Relaxed structures from a DFT study of Ag substituting for Al at the Σ3 (112)[1-10] symmetric tilt grain boundary in CsCl-type RuAl

They can include metastable forms and reference structures, such as a clean host or a free molecule. Learned potentials proposed many of the starting structures, and made any amorphous part.

A slab (88 Al and 88 Ru atoms, net moment 9.5 μB), relaxed in r2SCAN with the first 24 atoms held:
176
Lattice="8.4373 5.1668 0 -8.4373 5.1668 0 0 0 38.54" pbc="T T F"
Al -1.054 2.571 17.3
Al 3.165 2.571 17.3
Al -1.054 7.738 17.3
Al 3.165 7.738 17.3
Ru -5.272 5.135 17.399
Ru -1.054 5.135 17.399
Ru 3.165 5.136 17.399
Ru 7.383 5.135 17.399
Al 1.055 0.956 18.665
Ru -3.163 3.521 18.657
Ru 1.055 3.522 18.657
Ru 5.274 3.521 18.657
Al -3.163 6.123 18.665
Al 1.055 6.123 18.665
Al 5.274 6.123 18.665
Ru 1.055 8.688 18.657
Ru -5.272 5.139 19.915
Ru -1.054 5.139 19.915
Ru 3.165 5.139 19.915
Ru 7.383 5.139 19.915
Al -1.054 2.576 20.02
Al 3.165 2.576 20.02
Al -1.054 7.743 20.02
Al 3.165 7.743 20.02
Al -3.165 2.477 6.499
Al 1.054 2.477 6.499
Ru -7.38 5.082 6.529
Ru -3.161 5.082 6.529
Ru 1.058 5.082 6.529
Ru 5.276 5.082 6.529
Al -3.165 7.644 6.499
Al 1.054 7.644 6.499
Ru -5.274 3.548 7.521
Ru -1.055 3.548 7.521
Ru 3.163 3.548 7.521
Ru -1.055 8.715 7.521
Al -1.052 0.948 7.648
Al -5.271 6.115 7.648
Al -1.052 6.115 7.648
Al 3.166 6.115 7.648
Ru 1.056 1.722 8.864
Al -3.163 4.294 8.901
Al 1.055 4.294 8.901
Al 5.274 4.294 8.901
Ru -3.162 6.888 8.864
Ru 1.056 6.888 8.864
Ru 5.275 6.888 8.864
Al 1.056 9.461 8.901
Al -1.053 2.615 10.022
Al 3.166 2.615 10.022
Al -1.053 7.782 10.022
Al 3.166 7.782 10.022
Ru -5.272 5.185 10.065
Ru -1.054 5.185 10.065
Ru 3.165 5.185 10.065
Ru 7.383 5.185 10.065
Al 1.056 0.852 11.297
Ru -3.163 3.432 11.286
Ru 1.055 3.432 11.286
Ru 5.274 3.432 11.286
Al -3.163 6.019 11.297
Al 1.056 6.019 11.297
Al 5.275 6.019 11.297
Ru 1.055 8.599 11.286
Ru -1.053 1.729 12.478
Al -5.273 4.315 12.492
Al -1.054 4.315 12.492
Al 3.164 4.315 12.492
Ru -5.272 6.896 12.478
Ru -1.054 6.896 12.478
Ru 3.165 6.896 12.478
Al -1.054 9.482 12.492
Al -3.163 2.566 13.734
Al 1.056 2.566 13.734
Ru -7.383 5.157 13.729
Ru -3.164 5.157 13.729
Ru 1.054 5.157 13.729
Ru 5.273 5.157 13.729
Al -3.163 7.733 13.734
Al 1.056 7.733 13.734
Al -1.056 0.874 14.909
Ru -5.273 3.45 14.921
Ru -1.054 3.45 14.921
Ru 3.165 3.45 14.921
Al -5.275 6.041 14.909
Al -1.056 6.041 14.909
Al 3.162 6.041 14.908
Ru -1.054 8.617 14.921
Al -3.164 4.267 16.141
Al 1.054 4.267 16.141
Al 5.273 4.267 16.141
Al 1.055 9.434 16.141
Ru 1.054 1.68 16.205
Ru -3.165 6.847 16.205
Ru 1.054 6.847 16.205
Ru 5.272 6.847 16.205
Ru 1.054 1.69 21.119
Ru -3.165 6.857 21.119
Ru 1.054 6.857 21.119
Ru 5.272 6.857 21.119
Al -3.164 4.277 21.177
Al 1.054 4.277 21.177
Al 5.273 4.277 21.177
Al 1.054 9.444 21.177
Al -1.056 0.877 22.4
Ru -5.273 3.458 22.395
Ru -1.055 3.458 22.395
Ru 3.164 3.458 22.395
Al -5.275 6.044 22.4
Al -1.056 6.044 22.4
Al 3.162 6.044 22.4
Ru -1.055 8.625 22.395
Al -3.163 2.585 23.592
Al 1.055 2.585 23.592
Ru -7.383 5.173 23.594
Ru -3.164 5.173 23.595
Ru 1.055 5.173 23.594
Ru 5.273 5.173 23.595
Al -3.164 7.751 23.592
Al 1.055 7.751 23.592
Ru -1.054 1.736 24.823
Al -5.273 4.32 24.824
Al -1.054 4.319 24.823
Al 3.164 4.32 24.824
Ru -5.272 6.903 24.823
Ru -1.054 6.902 24.823
Ru 3.165 6.903 24.823
Al -1.054 9.486 24.823
Al 1.056 0.862 26.031
Ru -3.163 3.445 26.048
Ru 1.056 3.445 26.048
Ru 5.274 3.445 26.048
Al -3.163 6.029 26.031
Al 1.056 6.029 26.031
Al 5.274 6.029 26.031
Ru 1.056 8.611 26.048
Al -1.053 2.59 27.25
Al 3.166 2.591 27.25
Ru -5.272 5.169 27.255
Ru -1.053 5.168 27.253
Ru 3.165 5.169 27.255
Ru 7.384 5.167 27.254
Al -1.053 7.757 27.25
Al 3.166 7.758 27.25
Ru 1.056 1.744 28.466
Al -3.161 4.34 28.509
Al 1.056 4.34 28.51
Al 5.276 4.34 28.509
Ru -3.163 6.911 28.466
Ru 1.056 6.911 28.466
Ru 5.274 6.91 28.466
Al 1.056 9.507 28.51
Al -1.053 0.858 29.635
Al -5.273 6.031 29.64
Al -1.053 6.025 29.635
Al 3.164 6.031 29.64
Ru -5.272 3.458 29.675
Ru -1.053 3.452 29.678
Ru 3.165 3.458 29.675
Ru -1.053 8.618 29.678
Al -3.165 2.678 30.885
Al 1.06 2.677 30.884
Al -3.166 7.844 30.885
Al 1.061 7.843 30.884
Ru -7.385 5.278 31.016
Ru -3.162 5.279 31.016
Ru 1.052 5.278 31.016
Ru 5.274 5.279 31.015
Ru -1.054 1.642 32.006
Al -5.274 4.211 32.04
Al -1.056 4.203 32.042
Al 3.163 4.211 32.04
Ru -5.272 6.815 32.011
Ru -1.054 6.809 32.006
Ru 3.167 6.815 32.011
Al -1.056 9.37 32.042
